Relaxed point defects in Hf4NbC5 (R-3m)

Each is one defect in a periodic cell, named by the atoms that it adds and removes. Nearby atoms may have rearranged, and its site needn't be the most stable one. Unless it was free, the lattice is the bulk crystal's, which may come from another functional.

N in place of one C atom (C44Hf36NNb9), relaxed in PBEsol:
90
Lattice="4.8509 8.402 0 -9.7018 0 0 -1.617 0.9336 13.2011" pbc="T T T"
Nb -6.465 0.002 0.001
Nb -3.231 0.001 0
Nb 0.002 0.002 0
Nb -8.083 2.803 0.002
Nb -4.848 2.802 0.001
Nb -1.614 2.802 0
Nb -6.466 5.603 0.002
Nb -3.232 5.603 0.001
Nb 0.003 5.602 0.002
C -8.082 0.936 1.26
C -4.85 0.935 1.26
C -1.614 0.935 1.26
C -6.466 3.736 1.26
C -3.232 3.738 1.26
C 0.002 3.736 1.26
C -4.849 6.536 1.26
C -1.615 6.537 1.259
C 1.619 6.537 1.26
Hf -6.466 1.871 2.608
Hf -3.233 1.869 2.611
Hf 0.001 1.871 2.609
Hf -4.851 4.669 2.608
Hf -1.614 4.669 2.609
Hf 1.619 4.67 2.609
Hf -3.233 7.471 2.609
Hf 0.003 7.47 2.609
Hf 3.234 7.47 2.609
C -8.083 2.798 3.934
C -4.85 2.803 3.928
C -1.614 2.803 3.928
C -6.461 5.606 3.934
C -3.232 5.609 3.936
C -0.002 5.606 3.934
C -4.844 8.401 3.936
C -1.62 8.401 3.936
C 1.619 8.403 3.928
Hf -8.082 0.939 5.267
Hf -4.848 0.936 5.271
Hf -1.615 0.936 5.271
Hf -6.467 3.737 5.269
Hf -3.232 3.736 5.271
Hf 0.004 3.737 5.269
Hf -4.852 6.535 5.267
Hf -1.611 6.535 5.267
Hf 1.619 6.535 5.269
C -9.694 1.861 6.602
C -6.47 1.861 6.601
C -3.231 1.869 6.603
C -8.082 4.669 6.6
C -4.844 4.677 6.601
C -1.619 4.677 6.601
C -6.456 7.47 6.602
N -3.23 7.471 6.602
C -0.006 7.47 6.601
Hf -8.082 2.803 7.932
Hf -4.846 2.801 7.934
Hf -1.615 2.801 7.934
Hf -6.465 5.602 7.932
Hf -3.231 5.599 7.936
Hf 0.004 5.602 7.932
Hf -4.85 8.405 7.936
Hf -1.61 8.405 7.936
Hf 1.62 8.405 7.934
C -8.082 0.929 9.267
C -4.851 0.933 9.27
C -1.609 0.932 9.269
C -6.464 3.735 9.275
C -3.231 3.74 9.27
C 0.003 3.735 9.275
C -4.842 6.539 9.267
C -1.618 6.539 9.267
C 1.62 6.537 9.275
Hf -9.699 1.869 10.594
Hf -6.463 1.869 10.595
Hf -3.23 1.868 10.594
Hf -8.081 4.669 10.592
Hf -4.847 4.667 10.595
Hf -1.613 4.667 10.594
Hf -6.466 7.47 10.594
Hf -3.23 7.469 10.594
Hf 0.005 7.47 10.594
C -8.081 2.8 11.943
C -4.848 2.802 11.943
C -1.614 2.802 11.943
C -6.463 5.603 11.943
C -3.231 5.602 11.943
C 0.002 5.603 11.944
C -4.848 8.403 11.944
C -1.614 8.404 11.943
C 1.62 8.403 11.943
